Relaxed point defects in ScCu2GeSi (I4mm)

Each is one defect in a periodic cell, named by the atoms that it adds and removes. Nearby atoms may have rearranged, and its site needn't be the most stable one. Unless it was free, the lattice is the bulk crystal's, which may come from another functional.

One interstitial H atom (Cu4Ge2HSc2Si2), relaxed in r2SCAN with the lattice free:
11
Lattice="3.872 3.8771 -0.0062 3.8785 -3.8835 0.0073 1.9386 -1.9327 -5.0888" pbc="T T T"
H 3.837 -1.678 -4.303
Si 7.714 -0.088 -3.998
Si 3.828 0.069 -4.015
Cu 5.776 -3.828 -2.713
Cu 5.769 0.062 -2.739
Cu 3.826 -1.978 -2.637
Cu 7.72 -1.951 -2.65
Ge 5.775 -1.864 -1.272
Ge 1.894 -1.891 -1.237
Sc 3.829 0.021 -0.127
Sc 7.715 0.008 -0.098
